Relaxed point defects in Y2SiSeO4 (Pbcm)

Each is one defect in a periodic cell, named by the atoms that it adds and removes. Nearby atoms may have rearranged, and its site needn't be the most stable one. Unless it was free, the lattice is the bulk crystal's, which may come from another functional.

Y in place of one O atom (O63Se16Si16Y33, charge +2, atomic moments summing to 0.8 μB), loosely relaxed in r2SCAN:
128
Lattice="0 6.9429 -10.7948 0 6.9429 10.7948 12.02 6.9429 0" pbc="T T T"
Se 2.498 9.485 -8.173
Y 5.224 10.631 -8.099
Se 9.467 13.08 -8.09
Y 0.641 7.23 -8.043
O 0.335 5.233 -6.726
O 5.671 8.753 -6.708
O 6.337 12.254 -6.709
O 11.658 15.734 -6.696
O 4.368 10.901 -5.794
O 10.336 10.91 -5.758
O 1.596 7.427 -5.742
O 7.693 14.377 -5.729
Si 0.65 8.701 -5.404
Y 3.646 8.683 -5.433
Si 6.675 8.696 -5.412
Si 11.35 12.148 -5.424
Si 5.331 12.164 -5.417
Y 8.365 12.173 -5.398
Y 9.651 15.649 -5.404
Y 2.355 5.248 -5.257
O 7.659 9.95 -5.07
O 1.631 9.952 -5.087
O 10.387 13.418 -5.08
O 4.37 6.47 -5.003
O 0.303 5.127 -4.105
O 5.672 8.632 -4.118
O 6.348 12.093 -4.122
O 11.664 15.572 -4.109
Se 3.544 11.164 -2.843
Y 0.685 3.301 -2.65
Se 3.441 4.366 -2.676
Y 5.24 6.759 -2.728
Se 2.507 7.823 -2.731
Se 8.493 7.802 -2.731
Y 0.692 10.176 -2.749
Y 6.797 10.222 -2.721
Se 9.483 11.279 -2.71
Y 5.431 13.734 -2.723
Y 11.199 13.679 -2.717
Se 8.501 14.736 -2.703
O 0.237 12.092 -1.354
O 0.289 5.178 -1.311
O 6.323 5.166 -1.304
O 5.695 8.629 -1.322
O 11.69 8.587 -1.337
O 6.277 12.044 -1.281
O 5.698 15.612 -1.318
O 11.679 15.567 -1.302
Y 2.326 12.844 -1.182
O 1.604 3.015 -0.382
O 10.324 6.47 -0.362
O 7.687 9.945 -0.375
O 10.328 13.427 -0.357
O 4.372 13.489 -0.431
O 4.338 6.501 -0.348
O 1.638 9.962 -0.267
O 7.669 16.902 -0.341
Y 3.679 8.681 -0.111
Si 0.774 1.598 -0.043
Y 2.319 5.222 -0.004
Y 8.342 5.233 -0.021
Si 5.323 5.255 -0.007
Si 0.656 8.679 -0.002
Si 6.715 8.688 -0.031
Y 9.703 8.704 -0.036
Si 5.254 12.183 0.008
Y 8.332 12.158 -0.004
Si 11.309 12.175 -0.014
Y 9.638 15.63 -0.024
Si 6.679 15.655 -0.003
Y 3.667 15.78 -0.044
Si 11.302 19.109 -0.015
O 4.347 4 0.335
O 1.64 7.433 0.329
O 7.689 7.436 0.314
O 10.343 10.914 0.337
O 7.643 14.387 0.331
O 10.333 17.848 0.331
O 4.262 10.951 0.424
O 11.705 8.719 1.247
O 0.288 5.301 1.284
O 6.323 5.316 1.29
O 5.712 8.771 1.259
O 6.287 12.265 1.288
O 5.663 15.721 1.281
O 11.702 15.744 1.314
O 0.196 12.254 1.353
Y 2.204 11.366 1.492
Se 3.389 5.944 2.687
Y 0.703 7.116 2.694
Y 6.798 7.149 2.682
Se 2.85 9.16 2.735
Se 8.512 9.586 2.682
Y 5.45 10.578 2.719
Y 11.219 10.633 2.655
Se 9.479 13.06 2.687
Y 6.784 14.109 2.694
Se 8.453 16.512 2.688
Y 10.967 17.561 2.73
Se 3.534 13.187 2.868
O 0.306 5.283 4.083
O 5.724 8.744 4.103
O 6.349 12.239 4.108
O 11.701 15.731 4.076
O 10.354 10.914 5.049
O 7.661 14.387 5.038
O 1.646 7.431 5.068
O 4.366 10.901 5.059
Y 2.353 5.209 5.313
Si 0.68 8.706 5.381
Y 3.698 8.702 5.421
Si 6.719 8.689 5.398
Si 5.337 12.157 5.403
Y 8.369 12.172 5.393
Si 11.34 12.161 5.392
Y 9.648 15.635 5.401
O 4.356 6.476 5.734
O 1.681 9.952 5.691
O 7.68 9.955 5.729
O 10.36 13.423 5.733
O 0.322 5.157 6.692
O 5.712 8.631 6.69
O 6.344 12.083 6.695
O 11.694 15.578 6.679
Se 2.647 8.01 8.038
Y 11.075 13.715 8.048
Y 6.804 10.254 8.092
Se 9.481 11.255 8.08

Y in place of one O atom (O63Se16Si16Y33, charge -2, atomic moments summing to 0.9 μB), relaxed in r2SCAN:
128
Lattice="0 6.9429 -10.7948 0 6.9429 10.7948 12.02 6.9429 0" pbc="T T T"
Y 0.665 7.08 -8.053
Y 5.214 10.633 -8.115
Se 2.453 9.644 -8.021
Se 9.517 13.023 -8.029
O 5.688 8.779 -6.716
O 6.344 12.214 -6.694
O 0.315 5.208 -6.616
O 11.691 15.656 -6.641
O 7.694 14.346 -5.772
O 10.358 10.827 -5.675
O 4.378 10.877 -5.717
O 1.651 7.375 -5.646
Y 3.652 8.608 -5.455
Y 2.335 5.14 -5.364
Si 6.679 8.707 -5.41
Y 8.379 12.127 -5.405
Si 5.344 12.151 -5.394
Y 9.686 15.601 -5.403
Si 0.674 8.632 -5.348
Si 11.345 12.075 -5.32
O 4.405 6.49 -5.07
O 7.686 9.944 -5.089
O 1.628 9.911 -5.039
O 10.361 13.347 -5.012
O 5.657 8.696 -4.129
O 6.339 12.07 -4.093
O 11.684 15.504 -4.061
O 0.302 5.086 -4.016
Se 3.375 4.78 -2.71
Y 5.289 6.831 -2.686
Se 8.286 7.863 -2.741
Se 2.702 8.104 -2.681
Y 0.742 10.21 -2.666
Y 6.799 10.261 -2.68
Se 3.26 11.653 -2.728
Y 11.183 13.657 -2.679
Y 5.337 13.761 -2.674
Se 8.495 14.667 -2.689
Se 9.485 11.222 -2.646
Y 0.767 3.244 -2.389
O 0.094 11.97 -1.416
O 6.355 5.147 -1.276
O 0.287 5.248 -1.274
O 11.823 8.304 -1.334
O 5.692 8.723 -1.263
O 6.305 12.09 -1.283
O 11.694 15.547 -1.284
O 5.749 15.57 -1.289
O 1.782 3.171 -0.443
O 10.104 6.424 -0.41
O 4.425 6.548 -0.295
O 1.651 9.974 -0.332
O 7.714 9.974 -0.314
O 10.324 13.445 -0.293
O 4.361 13.475 -0.293
O 7.665 16.883 -0.281
Si 0.729 0.694 0.029
Y 2.373 5.201 -0.016
Si 5.358 5.258 0.016
Si 0.683 8.72 0.009
Y 3.658 8.724 0.018
Si 6.718 8.736 0.025
Y 9.778 8.68 0.002
Si 5.304 12.199 0.016
Y 8.365 12.174 0.034
Si 11.336 12.211 0.038
Si 6.664 15.636 0.046
Y 9.67 15.731 -0.03
Y 8.385 5.154 0.118
Y 3.422 15.678 0.073
Si 11.45 19.346 0.086
Y 2.315 12.275 0.226
O 1.657 7.46 0.347
O 4.336 10.934 0.341
O 10.405 10.916 0.349
O 4.384 4.009 0.371
O 7.654 7.452 0.369
O 7.652 14.384 0.386
O 10.393 17.966 0.401
O 0.324 5.325 1.322
O 6.343 5.307 1.337
O 11.635 8.597 1.282
O 5.713 8.818 1.322
O 6.321 12.233 1.309
O 5.67 15.724 1.34
O 11.686 15.693 1.304
O 0.386 11.933 1.453
Y 11.352 10.469 2.585
Se 3.477 6.143 2.712
Y 0.747 7.151 2.655
Y 6.847 7.174 2.677
Se 2.553 9.533 2.71
Se 8.61 9.538 2.7
Y 5.21 10.652 2.691
Se 9.457 12.989 2.706
Y 6.779 14.104 2.699
Se 8.562 16.477 2.707
Y 11.231 17.53 2.704
Se 3.48 13.08 2.783
O 0.296 5.318 4.073
O 5.735 8.761 4.058
O 6.32 12.199 4.093
O 11.728 15.583 4.166
O 10.381 10.858 5.044
O 7.63 14.369 5.036
Y 2.36 5.044 5.134
O 4.36 10.875 5.088
Y 3.698 8.611 5.248
O 1.709 7.335 5.296
Y 8.341 12.065 5.285
Si 6.733 8.671 5.356
Si 5.331 12.141 5.412
Si 11.313 12.142 5.364
Y 9.659 15.58 5.37
Si 0.705 8.625 5.479
O 4.375 6.463 5.707
O 1.667 9.905 5.678
O 7.712 9.915 5.673
O 10.255 13.343 5.727
O 0.274 5.133 6.67
O 5.765 8.596 6.65
O 6.355 12.05 6.683
O 11.778 15.4 6.797
Se 3.182 8.609 8.013
Y 1.372 6.728 8.101
Y 6.727 10.222 8.114
Se 9.376 11.029 8.067
Y 10.568 13.468 8.125

Y in place of one O atom (O63Se16Si16Y33, charge -4, atomic moments summing to 2.2 μB), loosely relaxed in r2SCAN:
128
Lattice="0 6.9429 -10.7948 0 6.9429 10.7948 12.02 6.9429 0" pbc="T T T"
Y 0.431 7.274 -8.213
Y 5.203 10.615 -8.145
Se 9.48 13.085 -8.06
Se 2.451 9.618 -8.045
O 0.3 5.284 -6.651
O 5.689 8.772 -6.72
O 6.371 12.28 -6.744
O 11.624 15.713 -6.537
O 4.422 10.91 -5.872
O 10.332 10.91 -5.715
O 7.738 14.408 -5.747
O 1.67 7.416 -5.636
Si 5.365 12.175 -5.458
Y 3.65 8.692 -5.379
Si 6.693 8.714 -5.426
Y 8.385 12.188 -5.403
Y 2.338 5.217 -5.348
Si 0.673 8.643 -5.329
Si 11.35 12.137 -5.346
Y 9.683 15.697 -5.238
O 4.387 6.506 -5.071
O 7.661 9.978 -5.1
O 1.635 9.921 -5.017
O 10.372 13.406 -5.008
O 6.386 12.128 -4.174
O 5.681 8.64 -4.142
O 0.306 5.092 -4.038
O 11.715 15.507 -4.004
Se 3.721 10.981 -2.908
Se 8.401 7.876 -2.777
Y 5.282 13.726 -2.766
Se 3.554 4.539 -2.745
Y 5.295 6.77 -2.724
Se 2.558 7.738 -2.651
Y 6.744 10.255 -2.711
Se 9.431 11.305 -2.686
Y 11.214 13.635 -2.657
Se 8.546 14.755 -2.675
Y 0.872 10.071 -2.643
Y 0.743 3.15 -2.356
Y 1.932 12.972 -2.133
O 0.014 11.702 -1.434
O 6.35 5.165 -1.296
O 5.696 8.608 -1.295
O 6.326 12.148 -1.32
O 5.698 15.502 -1.312
O 11.7 15.508 -1.258
O 0.266 5.183 -1.241
O 11.583 8.592 -1.153
O 1.845 3.163 -0.483
O 10.103 6.394 -0.484
O 4.179 13.32 -0.431
O 4.382 6.48 -0.309
O 1.707 9.848 -0.329
O 7.64 9.984 -0.346
O 10.329 13.463 -0.295
O 7.611 16.888 -0.337
Si 5.28 12.184 -0.059
Y 2.365 5.157 -0.002
Si 5.353 5.221 0
Y 8.381 5.174 0.032
Si 0.675 8.648 0.039
Y 3.682 8.611 -0.01
Si 6.718 8.696 -0.011
Y 8.343 12.192 -0.005
Y 3.362 15.608 0.043
Si 6.641 15.62 0.001
Y 9.66 15.747 -0.033
Si 11.445 19.317 -0.016
Si 11.306 12.204 0.068
Y 9.783 8.685 0.151
O 4.402 3.963 0.37
O 1.629 7.39 0.404
O 7.683 7.448 0.363
O 4.468 10.832 0.356
O 10.289 10.981 0.371
O 7.681 14.413 0.359
O 10.346 17.955 0.419
Y 2.408 11.825 0.705
O 6.289 12.327 1.244
O 6.342 5.308 1.308
O 5.703 8.726 1.288
O 5.657 15.679 1.307
O 11.688 15.715 1.324
O 0.276 5.315 1.363
O 0.32 12.018 1.425
O 11.224 8.819 1.706
Se 2.625 9.568 2.624
Se 3.465 6.136 2.693
Y 0.744 7.159 2.72
Y 6.84 7.176 2.656
Se 8.366 9.722 2.749
Y 5.378 10.636 2.662
Y 11.146 10.633 2.744
Se 9.465 13.092 2.742
Y 6.774 14.128 2.686
Se 8.51 16.535 2.689
Y 11.153 17.593 2.693
Se 3.548 13.179 2.801
O 0.32 5.327 4.138
O 5.72 8.736 4.061
O 6.359 12.265 4.085
O 11.702 15.709 4.12
O 4.393 10.907 5.006
O 7.67 14.405 5.02
O 1.664 7.437 5.055
O 10.391 10.946 5.12
Y 2.383 5.125 5.22
Y 3.691 8.665 5.226
Si 0.701 8.715 5.425
Si 6.735 8.703 5.351
Si 5.334 12.181 5.369
Y 8.37 12.179 5.398
Y 9.677 15.65 5.412
Si 11.384 12.193 5.469
O 1.714 9.962 5.591
O 4.357 6.455 5.685
O 7.668 9.972 5.728
O 10.368 13.431 5.779
O 5.745 8.603 6.631
O 0.404 5.184 6.734
O 6.35 12.105 6.655
O 11.72 15.596 6.716
Se 2.983 8.35 7.904
Se 9.33 11.233 8.034
Y 6.694 10.233 8.087
Y 10.961 13.69 8.167
Si 0.736 7.492 10.566

Y in place of one Se atom (O64Se15Si16Y33, charge +1), loosely relaxed in r2SCAN:
128
Lattice="0 6.9429 -10.7948 0 6.9429 10.7948 12.02 6.9429 0" pbc="T T T"
Y 0.636 7.073 -8.104
Y 5.425 10.631 -8.105
Se 9.526 13.086 -8.104
O 11.689 15.805 -6.792
O 0.342 5.201 -6.695
O 5.787 8.713 -6.736
O 6.368 12.289 -6.681
Y 3.631 8.515 -6.045
O 1.563 7.37 -5.769
O 4.416 10.864 -5.761
O 1.814 9.955 -5.668
O 10.338 10.928 -5.726
O 7.719 14.393 -5.706
Si 0.715 8.735 -5.535
Y 2.352 5.21 -5.397
Si 6.704 8.67 -5.376
Si 5.347 12.138 -5.401
Y 8.374 12.193 -5.353
Si 11.354 12.156 -5.405
Y 9.67 15.66 -5.32
O 4.335 6.451 -5.092
O 7.659 9.955 -5.055
O 10.444 13.461 -5.051
O 11.817 15.733 -4.183
O 0.336 5.117 -4.107
O 5.735 8.557 -4.083
O 6.326 12.105 -4.083
Y 0.748 3.249 -2.819
Y 5.144 6.767 -2.758
Se 3.448 4.242 -2.738
Se 2.419 7.709 -2.669
Se 8.651 7.828 -2.72
Y 6.761 10.204 -2.734
Se 3.446 11.185 -2.675
Se 9.491 11.296 -2.715
Y 5.144 13.71 -2.653
Y 11.323 13.688 -2.694
Se 8.649 14.767 -2.693
Y 0.748 10.191 -2.593
O 0.335 4.984 -1.284
O 6.327 5.161 -1.329
O 5.678 8.586 -1.33
O 0.335 12.06 -1.305
O 6.299 12.093 -1.32
O 5.739 15.499 -1.331
O 11.694 15.564 -1.272
O 11.816 8.791 -1.229
O 10.442 6.518 -0.36
O 7.641 9.946 -0.397
O 10.454 13.397 -0.368
O 7.66 16.898 -0.356
O 4.349 6.455 -0.336
O 1.658 9.917 -0.307
O 4.335 13.394 -0.319
Y 2.399 5.279 -0.237
Y 8.374 5.25 -0.06
Y 9.668 8.719 -0.095
Y 8.355 12.212 -0.134
Si 5.347 5.195 -0.012
Si 0.675 8.666 0.035
Y 3.661 8.697 -0.031
Si 6.689 8.669 -0.037
Si 5.336 12.149 0.009
Si 11.347 12.089 0.004
Y 2.351 12.153 -0.015
Si 6.704 15.613 -0.036
Y 9.672 15.643 -0.004
Si 11.353 19.099 -0.007
Si 0.714 1.793 0.123
O 1.814 3.011 0.253
O 4.417 3.92 0.348
O 7.718 7.451 0.292
O 10.254 10.92 0.341
O 7.722 14.379 0.305
O 10.337 17.87 0.313
O 1.617 7.387 0.385
O 4.365 10.891 0.366
O 1.561 14.312 0.356
Y 3.629 15.456 0.64
O 0.304 5.159 1.322
O 6.369 5.346 1.268
O 5.681 8.698 1.26
O 0.341 12.144 1.283
O 6.367 12.237 1.277
O 5.787 15.655 1.325
O 11.684 15.71 1.315
O 11.689 8.864 1.382
Y 1.683 3.45 2.691
Se 3.28 5.748 2.691
Y 0.742 7.099 2.691
Y 6.848 7.144 2.69
Se 2.647 9.439 2.691
Se 8.323 9.58 2.69
Y 5.295 10.584 2.691
Y 10.731 10.689 2.691
Se 3.497 13.115 2.69
Se 9.52 13.166 2.694
Y 6.886 14.079 2.692
Se 8.551 16.547 2.694
Y 11.206 17.565 2.692
O 0.304 5.159 4.06
O 5.682 8.697 4.121
O 6.366 12.238 4.105
O 11.684 15.71 4.069
O 1.615 7.388 4.996
O 4.366 10.891 5.017
O 10.254 10.919 5.041
O 7.722 14.379 5.082
Si 0.674 8.667 5.349
Y 3.662 8.697 5.412
Si 6.69 8.668 5.418
Si 5.336 12.149 5.374
Si 11.347 12.089 5.377
Y 9.671 15.644 5.387
Y 8.354 12.212 5.517
Y 2.399 5.281 5.62
O 4.348 6.455 5.718
O 1.658 9.917 5.691
O 7.641 9.945 5.778
O 10.454 13.397 5.751
O 0.335 4.984 6.666
O 5.68 8.584 6.711
O 6.299 12.094 6.703
O 11.693 15.565 6.655
Se 2.418 7.709 8.054
Y 6.763 10.203 8.116
Se 9.494 11.295 8.098
Y 11.324 13.689 8.077

Y in place of one Se atom (O64Se15Si16Y33, charge +3, atomic moments summing to 1.3 μB), relaxed in r2SCAN:
128
Lattice="0 6.9429 -10.7948 0 6.9429 10.7948 12.02 6.9429 0" pbc="T T T"
Y 0.645 7.048 -8.104
Y 5.439 10.582 -8.104
Se 9.531 13.092 -8.104
O 11.735 15.82 -6.813
O 0.333 5.232 -6.702
O 5.693 8.709 -6.691
O 6.358 12.259 -6.709
O 1.64 7.429 -5.788
O 4.409 10.864 -5.757
O 1.825 9.973 -5.664
O 10.351 10.921 -5.737
O 7.708 14.381 -5.72
Si 0.726 8.744 -5.531
Y 2.357 5.216 -5.437
Y 3.724 8.642 -5.372
Si 6.707 8.67 -5.395
Si 5.352 12.141 -5.419
Y 8.382 12.179 -5.379
Si 11.351 12.164 -5.406
Y 9.663 15.655 -5.313
O 7.659 9.943 -5.053
O 4.342 6.438 -5.034
O 10.427 13.459 -5.049
O 11.82 15.725 -4.188
O 0.343 5.146 -4.116
O 5.707 8.572 -4.096
O 6.339 12.09 -4.108
Y 0.714 3.275 -2.831
Se 3.449 4.237 -2.691
Y 5.224 6.719 -2.696
Se 2.487 7.764 -2.718
Se 8.61 7.795 -2.727
Y 6.806 10.2 -2.718
Se 3.449 11.18 -2.721
Se 9.517 11.271 -2.716
Y 5.225 13.662 -2.716
Y 11.292 13.681 -2.694
Se 8.613 14.739 -2.687
Y 0.713 10.218 -2.581
O 0.336 5.005 -1.28
O 6.339 5.146 -1.304
O 5.692 8.586 -1.33
O 0.343 12.088 -1.297
O 6.319 12.071 -1.329
O 5.708 15.515 -1.316
O 11.696 15.549 -1.283
O 11.82 8.783 -1.224
O 10.427 6.516 -0.363
O 7.655 9.936 -0.391
O 4.343 13.381 -0.378
O 10.442 13.392 -0.354
O 7.66 16.886 -0.36
O 4.361 6.458 -0.325
O 1.648 9.925 -0.314
Y 2.388 5.3 -0.224
Y 9.663 8.712 -0.102
Y 8.355 12.201 -0.103
Si 5.352 5.197 0.006
Y 8.382 5.237 -0.033
Si 0.671 8.668 0.029
Y 3.668 8.711 -0.042
Si 6.691 8.667 -0.027
Si 5.335 12.14 -0.014
Si 11.344 12.088 0.01
Y 2.358 12.159 0.026
Y 3.725 15.585 -0.04
Si 6.708 15.613 -0.017
Y 9.668 15.63 -0.004
Si 11.351 19.107 -0.007
Si 0.727 1.801 0.119
O 1.825 3.03 0.251
O 4.41 3.92 0.345
O 7.707 7.438 0.307
O 4.353 10.892 0.343
O 10.261 10.91 0.348
O 7.699 14.371 0.318
O 10.351 17.864 0.324
O 1.624 7.389 0.352
O 1.64 14.371 0.375
O 0.305 5.144 1.334
O 6.358 5.316 1.296
O 5.675 8.706 1.262
O 0.333 12.175 1.29
O 6.343 12.231 1.271
O 5.694 15.652 1.279
O 11.681 15.699 1.312
O 11.735 8.878 1.401
Y 1.645 3.433 2.691
Se 3.265 5.675 2.691
Y 0.723 7.104 2.692
Y 6.842 7.147 2.691
Se 2.65 9.392 2.691
Se 8.311 9.577 2.691
Y 5.261 10.585 2.691
Y 10.685 10.696 2.691
Se 3.443 13.108 2.691
Se 9.474 13.174 2.692
Y 6.782 14.058 2.692
Se 8.489 16.551 2.692
Y 11.182 17.563 2.691
O 0.305 5.144 4.049
O 5.675 8.706 4.121
O 6.342 12.231 4.111
O 11.681 15.698 4.071
O 1.624 7.389 5.032
O 4.353 10.892 5.039
O 10.262 10.91 5.035
O 7.698 14.371 5.064
Si 0.671 8.668 5.355
Y 3.668 8.711 5.424
Si 6.691 8.667 5.409
Si 5.335 12.14 5.397
Si 11.345 12.088 5.372
Y 9.668 15.63 5.385
Y 8.355 12.2 5.486
Y 2.389 5.3 5.607
O 4.361 6.458 5.708
O 1.647 9.925 5.698
O 10.442 13.392 5.736
O 7.655 9.936 5.774
O 0.337 5.005 6.662
O 5.693 8.586 6.713
O 6.319 12.072 6.711
O 11.696 15.549 6.666
Se 2.488 7.765 8.102
Y 6.807 10.2 8.101
Se 9.518 11.273 8.099
Y 11.291 13.68 8.076

Y in place of one Se atom (O64Se15Si16Y33, charge +5), relaxed in r2SCAN:
128
Lattice="0 6.9429 -10.7948 0 6.9429 10.7948 12.02 6.9429 0" pbc="T T T"
Y 0.505 6.988 -8.102
Y 5.663 10.564 -8.104
Se 9.557 13.122 -8.104
O 11.8 15.882 -6.863
O 0.319 5.228 -6.697
O 5.687 8.698 -6.678
O 6.4 12.275 -6.713
O 1.628 7.447 -5.77
O 1.874 9.977 -5.776
O 4.459 10.846 -5.789
O 10.339 10.932 -5.729
O 7.727 14.405 -5.722
Si 0.743 8.775 -5.55
Y 2.348 5.24 -5.449
Si 6.715 8.662 -5.393
Si 5.377 12.134 -5.435
Si 11.345 12.165 -5.39
Y 8.396 12.206 -5.338
Y 3.74 8.685 -5.202
Y 9.645 15.693 -5.15
O 7.66 9.943 -5.051
O 4.323 6.445 -4.991
O 10.442 13.473 -5.022
O 11.845 15.781 -4.208
O 0.354 5.14 -4.112
O 5.738 8.551 -4.073
O 6.355 12.088 -4.114
Y 0.699 3.258 -2.855
Se 3.476 11.08 -2.774
Y 5.251 6.697 -2.667
Se 2.467 7.691 -2.669
Se 8.604 7.734 -2.75
Y 6.806 10.19 -2.716
Se 9.545 11.221 -2.695
Y 5.253 13.641 -2.746
Y 11.312 13.64 -2.658
Se 8.601 14.672 -2.665
Se 3.474 4.134 -2.635
Y 0.701 10.201 -2.558
O 0.348 4.97 -1.251
O 6.355 5.144 -1.299
O 5.689 8.578 -1.328
O 0.353 12.082 -1.3
O 6.31 12.069 -1.331
O 5.739 15.495 -1.339
O 11.697 15.526 -1.277
O 11.846 8.838 -1.205
O 10.442 6.53 -0.391
O 7.641 9.94 -0.419
O 4.323 13.389 -0.42
O 7.66 16.885 -0.361
Y 2.413 5.311 -0.251
O 4.38 6.449 -0.301
Y 9.645 8.75 -0.264
O 1.643 9.917 -0.312
O 10.457 13.371 -0.343
Y 3.74 15.629 -0.213
Y 8.396 5.264 -0.073
Y 8.346 12.209 -0.109
Si 5.377 5.191 0.023
Si 0.669 8.661 0.039
Y 3.667 8.726 -0.037
Si 6.687 8.671 -0.024
Si 11.342 12.059 0.027
Y 2.349 12.184 0.037
Si 5.32 12.159 -0.022
Si 6.715 15.604 -0.018
Y 9.667 15.637 -0.024
Si 11.345 19.107 -0.023
Si 0.743 1.832 0.138
O 7.727 7.462 0.309
O 7.712 14.373 0.329
O 10.339 17.875 0.317
O 1.873 3.035 0.366
O 4.459 3.904 0.377
O 1.606 7.373 0.395
O 4.324 10.927 0.364
O 10.245 10.892 0.361
O 1.63 14.39 0.359
O 6.4 5.332 1.301
O 5.663 8.707 1.258
O 0.319 12.172 1.285
O 6.315 12.255 1.272
O 5.687 15.641 1.267
O 11.665 15.708 1.313
O 0.29 5.102 1.37
O 11.796 8.936 1.449
Y 1.478 3.605 2.693
Se 3.27 5.573 2.691
Y 0.68 7.142 2.692
Y 6.872 7.168 2.691
Se 2.646 9.403 2.69
Se 8.174 9.668 2.69
Y 5.262 10.587 2.691
Y 10.524 10.628 2.692
Se 9.484 13.175 2.691
Se 3.345 13.335 2.692
Y 6.78 14.051 2.692
Se 8.477 16.555 2.692
Y 11.168 17.554 2.692
O 0.29 5.103 4.012
O 5.663 8.707 4.124
O 6.315 12.255 4.11
O 11.665 15.708 4.071
O 1.606 7.374 4.989
O 4.324 10.926 5.019
O 10.245 10.892 5.021
O 7.712 14.373 5.055
Si 0.669 8.661 5.345
Y 3.667 8.726 5.418
Si 6.686 8.671 5.406
Si 11.342 12.059 5.355
Si 5.32 12.158 5.404
Y 9.668 15.638 5.407
Y 8.346 12.209 5.492
Y 2.411 5.309 5.633
O 4.379 6.449 5.684
O 1.643 9.917 5.695
O 10.458 13.37 5.725
O 7.64 9.94 5.801
O 0.348 4.969 6.634
O 5.688 8.577 6.71
O 6.311 12.069 6.714
O 11.697 15.525 6.66
Y 11.311 13.641 8.04
Se 2.465 7.689 8.05
Y 6.806 10.189 8.098
Se 9.545 11.217 8.078

Y in place of one Se atom (O64Se15Si16Y33, charge -1), loosely relaxed in r2SCAN:
128
Lattice="0 6.9429 -10.7948 0 6.9429 10.7948 12.02 6.9429 0" pbc="T T T"
Y 0.716 7.151 -8.097
Y 5.427 10.602 -8.106
Se 9.51 13.074 -8.105
O 11.611 15.794 -6.756
O 0.332 5.176 -6.691
O 5.768 8.709 -6.725
O 6.372 12.285 -6.682
Y 3.576 8.52 -5.997
O 4.419 10.862 -5.765
O 10.318 10.918 -5.724
O 7.729 14.395 -5.709
O 1.515 7.279 -5.617
Si 0.741 8.715 -5.571
Y 2.339 5.189 -5.379
Si 6.692 8.671 -5.373
Si 5.348 12.138 -5.405
Si 11.356 12.129 -5.392
O 1.777 9.972 -5.328
Y 8.377 12.196 -5.347
Y 9.696 15.675 -5.309
O 4.332 6.45 -5.096
O 7.65 9.956 -5.056
O 10.438 13.432 -5.043
O 11.788 15.679 -4.193
O 0.317 5.056 -4.083
O 5.744 8.558 -4.066
O 6.332 12.104 -4.088
Y 5.148 6.765 -2.751
Y 0.817 3.229 -2.692
Se 3.484 4.29 -2.748
Se 8.646 7.834 -2.71
Y 0.816 10.174 -2.712
Y 6.765 10.207 -2.726
Se 3.48 11.232 -2.667
Se 9.462 11.318 -2.706
Y 5.148 13.705 -2.663
Y 11.346 13.708 -2.73
Se 8.642 14.776 -2.698
Se 2.464 7.737 -2.642
O 0.313 5.071 -1.295
O 6.334 5.162 -1.326
O 5.692 8.584 -1.318
O 0.316 11.997 -1.327
O 6.308 12.096 -1.312
O 5.74 15.502 -1.344
O 11.705 15.582 -1.298
O 11.788 8.735 -1.21
O 10.438 6.488 -0.367
O 7.645 9.953 -0.384
O 10.416 13.43 -0.356
O 7.65 16.899 -0.355
O 4.362 6.456 -0.336
O 1.688 9.91 -0.314
O 4.335 13.389 -0.321
O 1.78 3.035 -0.102
Y 2.389 5.246 -0.138
Y 8.378 5.254 -0.066
Y 9.701 8.729 -0.095
Y 8.353 12.215 -0.116
Si 5.35 5.196 -0.01
Si 0.678 8.68 0.012
Y 3.664 8.672 -0.016
Si 6.703 8.671 -0.028
Y 2.339 12.132 -0.026
Si 5.333 12.148 0.008
Si 11.333 12.134 -0.001
Si 6.693 15.614 -0.039
Y 9.669 15.652 -0.03
Si 11.357 19.072 -0.018
Si 0.753 1.77 0.164
O 1.522 14.216 0.189
O 4.422 3.92 0.349
O 7.73 7.451 0.298
O 10.258 10.944 0.324
O 7.714 14.383 0.3
O 10.318 17.86 0.313
O 1.605 7.397 0.388
O 4.383 10.879 0.374
Y 3.584 15.461 0.562
O 0.275 5.193 1.324
O 6.373 5.342 1.268
O 5.697 8.694 1.271
O 0.332 12.12 1.281
O 6.358 12.246 1.283
O 5.768 15.651 1.312
O 11.686 15.729 1.297
O 11.629 8.858 1.357
Y 1.82 3.298 2.673
Se 3.294 5.786 2.689
Y 0.733 7.107 2.693
Y 6.859 7.14 2.691
Se 2.664 9.434 2.691
Se 8.346 9.59 2.692
Y 5.296 10.584 2.691
Y 10.796 10.687 2.693
Se 3.476 13.14 2.69
Se 9.493 13.139 2.692
Y 6.857 14.092 2.691
Se 8.54 16.531 2.693
Y 11.193 17.57 2.693
O 0.273 5.192 4.06
O 5.696 8.694 4.112
O 6.357 12.248 4.098
O 11.686 15.729 4.089
O 1.604 7.395 4.996
O 4.383 10.882 5.008
O 10.255 10.946 5.061
O 7.714 14.384 5.083
Si 0.678 8.68 5.373
Y 3.663 8.674 5.401
Si 6.701 8.671 5.411
Si 11.332 12.133 5.385
Si 5.332 12.152 5.372
Y 9.669 15.653 5.417
Y 2.387 5.242 5.517
Y 8.351 12.218 5.501
O 4.36 6.455 5.716
O 1.688 9.911 5.697
O 10.418 13.431 5.74
O 7.64 9.955 5.768
O 0.314 5.068 6.679
O 5.69 8.582 6.701
O 6.307 12.101 6.693
O 11.708 15.582 6.685
Se 2.466 7.737 8.022
Y 6.76 10.21 8.107
Se 9.462 11.314 8.089
Y 11.348 13.709 8.116
